Relaxed point defects in Ca3Ga4O9 (Cmm2)

Each is one defect in a periodic cell, named by the atoms that it adds and removes. Nearby atoms may have rearranged, and its site needn't be the most stable one. Unless it was free, the lattice is the bulk crystal's, which may come from another functional.

Ga in place of one O atom (Ca18Ga25O53, charge -1), loosely relaxed in r2SCAN:
96
Lattice="0 0 -10.6168 7.1735 -8.388 0 -7.1735 -8.388 0" pbc="T T T"
Ca -7.132 -8.402 -10.607
Ca -1.936 -13.428 -10.364
Ca -3.818 -8.171 -10.363
Ca -1.921 -3.588 -10.396
Ca 1.818 -3.49 -10.375
Ca 1.669 -13.212 -10.325
Ca -1.054 -10.257 -10.323
Ca 3.945 -8.34 -10.315
Ca 0.103 -6.812 -10.152
Ga 1.699 -10.371 -9.776
O -1.659 -8.369 -9.203
O 1.833 -8.487 -9.133
O -4.136 -6.093 -8.879
O -4.187 -10.713 -8.804
O -5.645 -8.36 -8.805
O 4.187 -6.253 -8.776
O -1.66 -11.866 -8.698
O 4.45 -10.736 -8.726
O 5.875 -8.388 -8.735
O -1.358 -5.214 -8.735
O 1.491 -5.217 -8.713
O 0.051 -14.18 -8.6
O 0.13 -2.628 -8.436
Ga -5.554 -9.921 -7.869
Ga 5.744 -6.763 -7.875
Ga -5.611 -6.734 -7.927
Ga 0.141 -11.814 -7.839
Ga 2.932 -11.4 -7.775
Ga 5.761 -9.957 -7.792
Ga 0.052 -4.453 -7.832
Ga -2.801 -5.691 -7.654
Ga -2.946 -11.26 -7.563
Ga 2.882 -5.741 -7.591
Ga -1.59 -8.491 -7.396
Ga 1.719 -8.568 -7.293
O 2.621 -9.969 -6.503
O -2.412 -9.899 -6.464
O 0.044 -8.483 -6.538
O -2.382 -7.052 -6.521
O -3.395 -4.299 -6.549
O 3.489 -4.277 -6.539
O 2.415 -7.058 -6.425
O -5.484 -9.843 -6.081
O 5.558 -6.885 -6.093
O -5.518 -6.825 -6.134
O -0.116 -12.14 -6.001
O 5.701 -9.883 -6.006
O 0.031 -4.623 -6.037
Ca 0.047 -16.709 -5.293
Ca 1.852 -13.129 -5.238
Ca -1.88 -13.263 -5.141
Ca -3.742 -8.349 -5.082
Ca -1.802 -3.536 -5.115
Ca 1.804 -3.508 -5.113
Ca 3.785 -8.51 -5.029
Ca 0.07 -6.773 -4.881
Ca -0.125 -10.063 -4.799
O -1.582 -8.354 -3.924
O 1.526 -8.395 -3.863
O -4.242 -5.976 -3.566
O -4.256 -10.748 -3.524
O 4.208 -10.743 -3.524
O -5.676 -8.363 -3.485
O 5.718 -8.409 -3.49
O 4.175 -6.035 -3.46
O -1.502 -11.631 -3.417
O -1.446 -5.109 -3.389
O 1.426 -5.123 -3.394
O 1.396 -11.628 -3.349
O -0.044 -14.198 -3.222
O 0.003 -2.596 -3.171
Ga -5.628 -9.952 -2.577
Ga 5.609 -9.989 -2.563
Ga -5.626 -6.751 -2.62
Ga 5.598 -6.823 -2.601
Ga -0.068 -12.393 -2.542
Ga -0.01 -4.409 -2.48
Ga -2.918 -5.562 -2.359
Ga -2.942 -11.194 -2.346
Ga 2.868 -11.149 -2.323
Ga 2.828 -5.615 -2.284
Ga 1.577 -8.374 -2.056
Ga -1.64 -8.334 -2.131
O 3.518 -12.582 -1.285
O -2.602 -9.734 -1.292
O 2.673 -9.658 -1.275
O -0.057 -8.535 -1.179
O -2.433 -6.91 -1.23
O 3.551 -4.189 -1.242
O 2.284 -6.9 -1.108
O -0.268 -12.318 -0.767
O 5.623 -9.954 -0.776
O -5.546 -9.876 -0.794
O 5.524 -6.981 -0.818
O -5.571 -6.818 -0.829
O 0.001 -4.582 -0.69

Ga in place of one O atom (Ca18Ga25O53, charge -3), loosely relaxed in r2SCAN:
96
Lattice="0 0 -10.6168 7.1735 -8.388 0 -7.1735 -8.388 0" pbc="T T T"
Ca 0 -16.655 -10.504
Ca -1.805 -3.51 -10.471
Ca 1.806 -3.51 -10.471
Ca 3.677 -8.215 -10.35
Ca -1.925 -13.186 -10.345
Ca 1.925 -13.185 -10.345
Ca -3.676 -8.214 -10.35
Ca 0.001 -10.016 -10.05
Ca 0 -6.717 -10.145
O -1.53 -8.309 -9.205
O 1.532 -8.31 -9.205
O -3.934 -6.234 -8.883
O 3.933 -6.234 -8.882
Ga 0 -14.282 -8.787
O -4.26 -11.042 -8.775
O 4.258 -11.042 -8.775
O -5.415 -8.558 -8.843
O 5.416 -8.558 -8.843
O -1.386 -5.13 -8.753
O 1.385 -5.13 -8.753
O -1.428 -11.345 -8.684
O 1.427 -11.346 -8.684
O 0 -2.6 -8.567
Ga -5.573 -10.075 -7.906
Ga 5.572 -10.075 -7.906
Ga -5.443 -6.923 -7.856
Ga 5.442 -6.922 -7.856
Ga -0.001 -12.277 -7.763
Ga -0.001 -4.378 -7.836
Ga -2.875 -11.177 -7.601
Ga 2.874 -11.177 -7.601
Ga -2.783 -5.622 -7.633
Ga 2.782 -5.622 -7.633
Ga -1.607 -8.402 -7.405
Ga 1.607 -8.402 -7.404
O -2.65 -9.699 -6.563
O 2.649 -9.7 -6.562
O -3.61 -4.247 -6.567
O 3.609 -4.246 -6.567
O 0 -8.626 -6.52
O -2.155 -6.871 -6.44
O 2.154 -6.871 -6.439
O -5.631 -10 -6.121
O 5.628 -9.999 -6.12
O -5.236 -7.065 -6.023
O 5.236 -7.065 -6.023
O -0.001 -4.542 -6.043
O 0.001 -11.98 -5.911
Ca 0 -0.002 -5.434
Ca -1.789 -13.333 -5.229
Ca 1.789 -13.333 -5.229
Ca -1.88 -3.557 -5.13
Ca 1.878 -3.557 -5.13
Ca -3.706 -8.383 -4.998
Ca 3.705 -8.383 -4.999
Ca -0.001 -6.763 -4.984
Ca 0.001 -10.041 -4.712
O -1.548 -8.389 -3.881
O 1.548 -8.388 -3.88
O 4.189 -6.027 -3.55
O -4.219 -10.697 -3.538
O 4.217 -10.696 -3.538
O -5.74 -8.38 -3.537
O 5.739 -8.381 -3.537
O -4.188 -6.028 -3.549
O -1.467 -11.673 -3.402
O 1.467 -11.674 -3.401
O -1.443 -5.131 -3.447
O 1.443 -5.131 -3.447
O 0 -14.18 -3.234
O 0 -2.605 -3.224
Ga -5.641 -9.949 -2.604
Ga 5.64 -9.949 -2.604
Ga -5.602 -6.8 -2.627
Ga 5.602 -6.8 -2.628
Ga 0 -4.418 -2.564
Ga 0 -12.366 -2.509
Ga -2.874 -5.59 -2.35
Ga 2.875 -5.59 -2.351
Ga -2.891 -11.139 -2.345
Ga 2.89 -11.139 -2.344
Ga -1.599 -8.372 -2.079
Ga 1.599 -8.371 -2.078
O -3.536 -4.154 -1.317
O 3.537 -4.155 -1.318
O -2.517 -9.754 -1.228
O 2.517 -9.754 -1.228
O 0 -8.45 -1.184
O -2.325 -6.887 -1.206
O 2.325 -6.887 -1.206
O -5.42 -6.839 -0.862
O 5.421 -6.839 -0.862
O -5.614 -9.877 -0.825
O 5.613 -9.877 -0.825
O 0 -4.584 -0.778
O 0 -12.114 -0.744

Ga in place of one O atom (Ca18Ga25O53, charge +2, atomic moments summing to 0.7 μB), loosely relaxed in r2SCAN:
96
Lattice="0 0 -10.6168 7.1735 -8.388 0 -7.1735 -8.388 0" pbc="T T T"
Ca 1.807 -13.384 -10.467
Ca 3.969 -7.982 -10.462
Ca 1.875 -3.588 -10.46
Ca -1.816 -13.233 -10.407
Ca -3.809 -8.355 -10.384
Ca -1.83 -3.493 -10.415
Ca -0.715 -10.074 -10.316
Ca -0.234 -6.676 -10.214
Ga 2.265 -10.29 -9.884
O 1.831 -8.606 -9.191
O -1.666 -8.349 -9.188
O 4.219 -6.063 -8.878
O -4.205 -10.788 -8.836
O 3.946 -10.749 -8.817
O -5.697 -8.4 -8.818
O 5.688 -8.38 -8.83
O -4.221 -6.02 -8.806
O -1.348 -11.643 -8.659
O 1.406 -5.179 -8.726
O -1.483 -5.111 -8.722
O 0.047 -14.137 -8.516
O -0.102 -2.592 -8.523
Ga -5.646 -10.009 -7.933
Ga 5.488 -9.955 -7.921
Ga -5.614 -6.824 -7.877
Ga 5.65 -6.775 -7.901
Ga 0.193 -12.286 -7.782
Ga -0.022 -4.415 -7.829
Ga 2.87 -5.639 -7.675
Ga -2.866 -11.192 -7.628
Ga -2.869 -5.652 -7.61
Ga 2.646 -11.388 -7.466
Ga -1.621 -8.414 -7.372
Ga 1.682 -8.471 -7.34
O 0.032 -8.396 -6.567
O 2.53 -7.034 -6.56
O 3.587 -4.237 -6.63
O -2.428 -9.846 -6.495
O -2.395 -6.98 -6.471
O -3.556 -4.268 -6.509
O 2.384 -9.921 -6.406
O -5.573 -9.944 -6.149
O 5.466 -9.89 -6.143
O -5.524 -6.921 -6.098
O 5.602 -6.867 -6.124
O 0 -12.204 -5.975
O -0.005 -4.585 -6.039
Ca 0.001 -0.043 -5.356
Ca -1.861 -13.236 -5.153
Ca 1.867 -3.552 -5.154
Ca 1.832 -13.317 -5.057
Ca -3.744 -8.425 -5.067
Ca -1.841 -3.511 -5.107
Ca 3.765 -8.412 -5.011
Ca -0.057 -6.74 -4.857
Ca 0.057 -10.039 -4.818
O -1.543 -8.39 -3.91
O 1.593 -8.4 -3.839
O -4.194 -10.734 -3.55
O 4.226 -10.688 -3.497
O -5.703 -8.417 -3.534
O 5.744 -8.376 -3.501
O -4.167 -6.076 -3.484
O 4.234 -6.045 -3.533
O -1.415 -11.648 -3.395
O 1.472 -11.627 -3.353
O -1.444 -5.121 -3.402
O 1.446 -5.113 -3.412
O 0.065 -14.168 -3.181
O -0.008 -2.587 -3.181
Ga -5.606 -9.991 -2.609
Ga 5.639 -9.942 -2.563
Ga -5.587 -6.855 -2.612
Ga 5.67 -6.773 -2.633
Ga 0.019 -12.359 -2.5
Ga 0.001 -4.401 -2.524
Ga -2.873 -11.167 -2.367
Ga 2.898 -5.581 -2.371
Ga 2.923 -11.172 -2.325
Ga -2.853 -5.602 -2.303
Ga -1.59 -8.354 -2.124
Ga 1.625 -8.346 -2.043
O -3.539 -12.579 -1.295
O 3.581 -12.578 -1.244
O -2.441 -9.796 -1.216
O 0.012 -8.442 -1.165
O -2.334 -6.928 -1.152
O 2.438 -6.899 -1.194
O 2.599 -9.763 -1.124
O -5.53 -9.941 -0.818
O 5.534 -9.848 -0.772
O -5.49 -6.959 -0.824
O 5.665 -6.806 -0.833
O -0.004 -12.18 -0.698
O -0.04 -4.566 -0.728
Ca 0.044 -0.054 -0.017

Ga in place of one O atom (Ca18Ga25O53, charge +4, atomic moments summing to 0.7 μB), loosely relaxed in r2SCAN:
96
Lattice="0 0 -10.6168 7.1735 -8.388 0 -7.1735 -8.388 0" pbc="T T T"
Ca -4.048 -8.01 -10.563
Ca -1.668 -13.522 -10.387
Ca 1.879 -13.232 -10.445
Ca 0.619 -10.113 -10.356
Ca -1.892 -3.618 -10.437
Ca 1.679 -3.441 -10.362
Ga -2.624 -10.676 -10.256
Ca 3.843 -8.434 -10.318
Ca 0.404 -6.618 -10.264
O 1.558 -8.377 -9.214
O 4.185 -10.718 -8.872
O -5.715 -8.377 -8.886
O -4.198 -6.123 -8.871
O 1.455 -11.656 -8.759
O -4.07 -10.667 -8.843
O 5.768 -8.414 -8.776
O 4.202 -6.126 -8.821
O -1.547 -11.609 -8.701
O -1.412 -5.243 -8.67
O 1.487 -5.109 -8.726
O -0.057 -14.155 -8.534
O 0.046 -2.644 -8.544
Ga 0.001 -12.337 -7.861
Ga 5.632 -10.032 -7.936
Ga -5.64 -9.924 -7.949
Ga -5.673 -6.804 -7.942
Ga 5.596 -6.847 -7.845
Ga 0.021 -4.474 -7.796
Ga 2.894 -11.19 -7.649
Ga -2.881 -5.693 -7.639
Ga 2.9 -5.63 -7.636
Ga -2.876 -11.125 -7.423
Ga 1.59 -8.389 -7.415
O -3.609 -4.242 -6.653
O 3.57 -4.211 -6.566
O 2.33 -9.869 -6.518
O 2.382 -6.961 -6.492
O 0.044 -8.349 -6.433
O -2.74 -6.936 -6.314
O 5.482 -9.981 -6.156
O -5.63 -9.877 -6.172
O -2.617 -9.866 -6.177
O -5.751 -6.9 -6.158
O 0.014 -12.178 -6.079
O 5.429 -6.894 -6.071
Ga -1.66 -8.333 -5.956
O 0.091 -4.59 -6.007
Ca 6.997 -8.429 -5.335
Ca 1.86 -13.298 -5.173
Ca -1.857 -3.628 -5.159
Ca -1.811 -13.229 -5.106
Ca 3.762 -8.53 -5.138
Ca 1.867 -3.456 -5.108
Ca -4.235 -8.341 -5.05
Ca 0.433 -10.124 -4.836
Ca 0.568 -6.629 -4.824
O -1.342 -8.334 -4.047
O 1.774 -8.376 -3.853
O 4.211 -10.78 -3.565
O -4.25 -6.155 -3.566
O -1.347 -11.512 -3.451
O -4.235 -10.606 -3.525
O 5.519 -8.365 -3.535
O 1.487 -11.707 -3.4
O -5.951 -8.382 -3.449
O -1.406 -5.15 -3.422
O 4.274 -5.682 -3.291
O 1.538 -4.998 -3.277
O -0.068 -14.147 -3.213
O -0.008 -2.568 -3.177
Ga -5.669 -9.953 -2.55
Ga 5.577 -9.963 -2.619
Ga -5.722 -6.76 -2.626
Ga 5.566 -6.8 -2.609
Ga -0.002 -12.354 -2.521
Ga -2.845 -11.137 -2.498
Ga -0.026 -4.37 -2.511
Ga -2.896 -5.605 -2.438
Ga 2.919 -11.182 -2.345
Ga -1.519 -8.286 -2.211
Ga 1.727 -8.321 -2.066
Ga 2.914 -5.457 -2.122
O -2.481 -9.717 -1.33
O -2.471 -6.981 -1.312
O -3.604 -4.242 -1.323
O 2.456 -9.821 -1.182
O 0.044 -8.366 -1.249
O 2.411 -6.861 -1.072
O -3.428 -12.291 -1.013
O 5.555 -9.99 -0.826
O -5.451 -9.821 -0.773
O 5.49 -7.031 -0.834
O -5.702 -6.795 -0.833
O -0.004 -12.182 -0.719
O 0.011 -4.57 -0.719
Ca 7.112 -8.458 -0.042

Ga in place of one O atom (Ca18Ga25O53, charge -2, atomic moments summing to 0.5 μB), loosely relaxed in r2SCAN:
96
Lattice="0 0 -10.6168 7.1735 -8.388 0 -7.1735 -8.388 0" pbc="T T T"
Ca 0 -16.703 -10.499
Ca -1.802 -3.518 -10.481
Ca 1.802 -3.518 -10.481
Ca -3.656 -8.239 -10.371
Ca 3.657 -8.239 -10.371
Ca -1.922 -13.198 -10.312
Ca 1.922 -13.198 -10.312
Ca 0 -9.985 -10.083
Ca 0 -6.712 -10.145
O -1.531 -8.307 -9.215
O 1.533 -8.307 -9.214
O -5.405 -8.584 -8.865
O 5.406 -8.584 -8.865
O -3.905 -6.236 -8.905
O 3.905 -6.235 -8.905
O -4.27 -11.075 -8.768
O 4.269 -11.074 -8.769
O -1.381 -5.129 -8.762
O 1.38 -5.129 -8.762
O -1.442 -11.316 -8.7
O 1.442 -11.317 -8.7
Ga 0 -14.246 -8.591
O 0 -2.594 -8.57
Ga -5.573 -10.091 -7.903
Ga 5.573 -10.091 -7.903
Ga -5.361 -6.968 -7.91
Ga 5.361 -6.968 -7.909
Ga 0 -12.149 -7.782
Ga 0 -4.378 -7.84
Ga -2.885 -11.169 -7.595
Ga 2.885 -11.169 -7.595
Ga -2.77 -5.606 -7.636
Ga 2.768 -5.605 -7.636
Ga -1.604 -8.395 -7.413
Ga 1.604 -8.395 -7.412
O -2.663 -9.684 -6.574
O 2.662 -9.685 -6.573
O -3.625 -4.252 -6.568
O 3.623 -4.251 -6.568
O 0 -8.635 -6.527
O -2.169 -6.869 -6.446
O 2.168 -6.869 -6.446
O -5.627 -9.984 -6.12
O 5.625 -9.983 -6.12
O -5.272 -7.044 -6.068
O 5.272 -7.043 -6.068
O -0.001 -4.534 -6.047
O 0.001 -11.979 -5.928
Ca 0 -0.004 -5.419
Ca -1.79 -13.324 -5.207
Ca 1.79 -13.325 -5.207
Ca -1.879 -3.551 -5.133
Ca 1.878 -3.551 -5.133
Ca -3.712 -8.363 -5.007
Ca 3.711 -8.363 -5.008
Ca -0.001 -6.762 -4.993
Ca 0.001 -10.037 -4.699
O -1.553 -8.389 -3.898
O 1.553 -8.388 -3.898
O -4.214 -10.709 -3.532
O 4.212 -10.707 -3.532
O -5.733 -8.374 -3.526
O 5.732 -8.374 -3.526
O -4.206 -6.034 -3.535
O 4.207 -6.033 -3.536
O -1.455 -11.678 -3.381
O 1.456 -11.679 -3.381
O -1.451 -5.127 -3.449
O 1.451 -5.128 -3.449
O 0 -14.183 -3.226
O 0 -2.601 -3.232
Ga -5.637 -9.953 -2.608
Ga 5.636 -9.953 -2.608
Ga -5.615 -6.799 -2.599
Ga 5.615 -6.799 -2.6
Ga 0 -4.42 -2.574
Ga 0 -12.384 -2.48
Ga -2.88 -5.583 -2.353
Ga 2.88 -5.583 -2.354
Ga -2.887 -11.143 -2.335
Ga 2.886 -11.143 -2.335
Ga -1.603 -8.366 -2.098
Ga 1.603 -8.365 -2.097
O -3.562 -4.167 -1.297
O 3.562 -4.167 -1.297
O -2.488 -9.762 -1.223
O 2.488 -9.762 -1.223
O 0 -8.422 -1.205
O -2.356 -6.898 -1.219
O 2.357 -6.897 -1.219
O -5.608 -9.879 -0.828
O 5.608 -9.879 -0.828
O -5.49 -6.826 -0.821
O 5.489 -6.827 -0.821
O 0 -4.59 -0.788
O 0 -12.185 -0.699

Ga in place of one Ca atom (Ca17Ga25O54, charge +1), relaxed in r2SCAN:
96
Lattice="0 0 -10.6168 7.1735 -8.388 0 -7.1735 -8.388 0" pbc="T T T"
Ca -1.839 -13.294 -10.428
Ca 1.813 -13.287 -10.425
Ca -1.838 -3.48 -10.428
Ca 1.813 -3.489 -10.425
Ca -3.728 -8.389 -10.306
Ca 3.682 -8.387 -10.293
Ca -0.027 -10.03 -10.121
Ca -0.027 -6.745 -10.12
O -1.569 -8.388 -9.177
O 1.536 -8.387 -9.177
O -5.889 -8.387 -8.982
O 5.862 -8.388 -8.983
O -4.205 -10.628 -8.875
O 4.17 -10.622 -8.877
O 4.17 -6.154 -8.878
O -4.205 -6.148 -8.875
O -1.473 -11.675 -8.72
O 1.439 -11.675 -8.717
O -1.474 -5.099 -8.721
O 1.439 -5.101 -8.717
O -0.015 -14.157 -8.543
O -0.015 -2.618 -8.543
Ga -5.667 -9.941 -7.974
Ga 5.638 -9.939 -7.977
Ga -5.668 -6.834 -7.973
Ga 5.637 -6.836 -7.977
Ga -0.018 -12.358 -7.81
Ga -0.019 -4.417 -7.81
Ga -2.906 -11.136 -7.66
Ga 2.876 -11.141 -7.659
Ga -2.906 -5.639 -7.66
Ga 2.876 -5.635 -7.66
Ga -1.621 -8.388 -7.37
Ga 1.591 -8.388 -7.368
O 3.572 -12.583 -6.64
O 3.573 -4.193 -6.641
O -2.447 -9.823 -6.491
O 2.417 -9.825 -6.492
O -0.015 -8.388 -6.475
O -2.446 -6.952 -6.491
O 2.418 -6.951 -6.493
O -5.564 -9.876 -6.188
O 5.536 -9.878 -6.19
O -5.565 -6.898 -6.187
O 5.535 -6.898 -6.191
O -0.014 -12.228 -6.017
O -0.014 -4.547 -6.017
Ca 7.16 -8.388 -5.35
Ca -1.878 -13.276 -5.141
Ca 1.849 -13.279 -5.137
Ca -3.735 -8.388 -5.051
Ca 3.71 -8.388 -5.057
Ca -1.878 -3.5 -5.141
Ca 1.85 -3.496 -5.138
Ca -0.011 -10.031 -4.81
Ca -0.012 -6.745 -4.81
O -1.586 -8.389 -3.87
O 1.562 -8.387 -3.872
O -5.724 -8.388 -3.513
O 5.692 -8.387 -3.517
O -1.464 -11.653 -3.408
O 1.445 -11.655 -3.404
O -4.265 -10.733 -3.445
O 4.252 -10.743 -3.441
O -4.265 -6.043 -3.444
O 4.252 -6.033 -3.443
O -1.464 -5.122 -3.407
O 1.445 -5.12 -3.405
O -0.007 -14.19 -3.175
O -0.007 -2.586 -3.176
Ga -0.012 -12.365 -2.526
Ga -5.666 -9.938 -2.548
Ga 5.65 -9.936 -2.549
Ga -5.666 -6.838 -2.547
Ga 5.648 -6.838 -2.548
Ga -0.011 -4.411 -2.526
Ga -2.881 -11.17 -2.315
Ga 2.865 -11.173 -2.315
Ga -2.881 -5.606 -2.315
Ga 2.865 -5.603 -2.316
Ga -1.636 -8.388 -2.064
Ga 1.619 -8.387 -2.066
O 3.574 -12.586 -1.249
O -2.49 -9.808 -1.175
O 2.48 -9.805 -1.181
O -0.008 -8.387 -1.186
O -2.491 -6.969 -1.175
O 2.481 -6.97 -1.181
O 3.574 -4.191 -1.25
O -0.014 -12.22 -0.73
O -5.78 -9.752 -0.738
O 5.787 -9.756 -0.741
O -5.781 -7.025 -0.737
O 5.786 -7.016 -0.741
O -0.015 -4.556 -0.73
Ga 7.168 -8.388 -0.07

Ga in place of one Ca atom (Ca17Ga25O54, charge -1), loosely relaxed in r2SCAN:
96
Lattice="0 0 -10.6168 7.1735 -8.388 0 -7.1735 -8.388 0" pbc="T T T"
Ca -3.716 -8.416 -10.382
Ca -1.863 -3.533 -10.433
Ca 1.865 -3.532 -10.411
Ca -1.848 -13.316 -10.348
Ca 3.729 -8.391 -10.342
Ca -0.038 -6.78 -10.232
Ca 0.068 -10.088 -10.114
O -1.548 -8.466 -9.258
O 1.571 -8.337 -9.193
O -4.366 -5.82 -9.012
O -4.191 -10.689 -8.821
O 4.225 -10.731 -8.81
O 5.746 -8.406 -8.776
O -5.656 -8.335 -8.823
O 4.139 -6.148 -8.784
O -1.485 -11.7 -8.676
O -1.454 -5.122 -8.736
O 1.426 -5.117 -8.705
O 1.357 -11.498 -8.642
O 0.021 -2.581 -8.469
O -0.105 -14.19 -8.445
Ga -5.656 -6.716 -7.968
Ga 5.622 -9.984 -7.864
Ga -5.599 -9.921 -7.903
Ga -0.007 -12.372 -7.81
Ga 5.57 -6.844 -7.837
Ga -2.975 -5.558 -7.782
Ga -0.016 -4.411 -7.817
Ga 2.848 -11.128 -7.655
Ga -2.889 -11.165 -7.613
Ga 2.832 -5.621 -7.609
Ga -1.624 -8.407 -7.453
Ga 1.607 -8.359 -7.387
O -2.651 -7.018 -6.752
O 3.552 -12.58 -6.633
O 3.549 -4.193 -6.589
O -2.372 -9.838 -6.479
O 2.518 -9.742 -6.518
O -0.029 -8.348 -6.534
O 2.349 -6.914 -6.422
O -5.593 -6.819 -6.169
O -5.492 -9.862 -6.116
O 5.596 -9.917 -6.075
O 5.494 -6.923 -6.052
O 0.008 -12.227 -6.013
O -0.018 -4.572 -6.027
Ca -7.13 -8.394 -5.297
Ca -1.892 -13.234 -5.117
Ca 1.847 -13.232 -5.1
Ca -3.69 -8.336 -5.099
Ca -1.89 -3.554 -5.131
Ca 1.839 -3.501 -5.089
Ca 3.756 -8.385 -5.016
Ca -0.108 -10.034 -4.85
Ca 0.178 -6.745 -4.823
O -1.519 -8.269 -3.96
O 1.595 -8.444 -3.894
O -1.366 -11.653 -3.567
O 4.26 -10.772 -3.452
O -5.578 -8.451 -3.498
O 5.768 -8.4 -3.48
O -4.129 -6.076 -3.54
O 4.24 -6.054 -3.466
O -4.117 -11.007 -3.439
O 1.455 -5.191 -3.405
O -1.395 -5.09 -3.434
O 1.484 -11.69 -3.323
O 0.107 -2.584 -3.175
O 0.063 -14.201 -3.099
Ga 5.712 -9.998 -2.579
Ga -5.54 -6.845 -2.614
Ga 5.653 -6.818 -2.562
Ga -5.371 -10.026 -2.536
Ga 0.048 -4.392 -2.519
Ga 0.005 -12.334 -2.428
Ga 2.92 -11.209 -2.253
Ga -2.788 -5.627 -2.348
Ga 2.885 -5.611 -2.292
Ga -2.631 -11.274 -2.207
Ga -1.623 -8.353 -2.151
Ga 1.619 -8.454 -2.088
O -2.837 -9.578 -1.502
O -3.534 -4.275 -1.253
O -0.022 -8.528 -1.242
O 2.405 -7.002 -1.202
O -2.239 -6.876 -1.154
O 3.569 -4.249 -1.197
O 2.452 -9.845 -1.148
O -0.954 -11.688 -1.007
O -5.614 -9.916 -0.762
O 5.551 -9.904 -0.793
O -5.36 -6.939 -0.813
O 5.592 -6.909 -0.776
O 0.016 -4.568 -0.725
Ga 1.867 -13.439 -0.147
Ca 0.012 -0.022 0
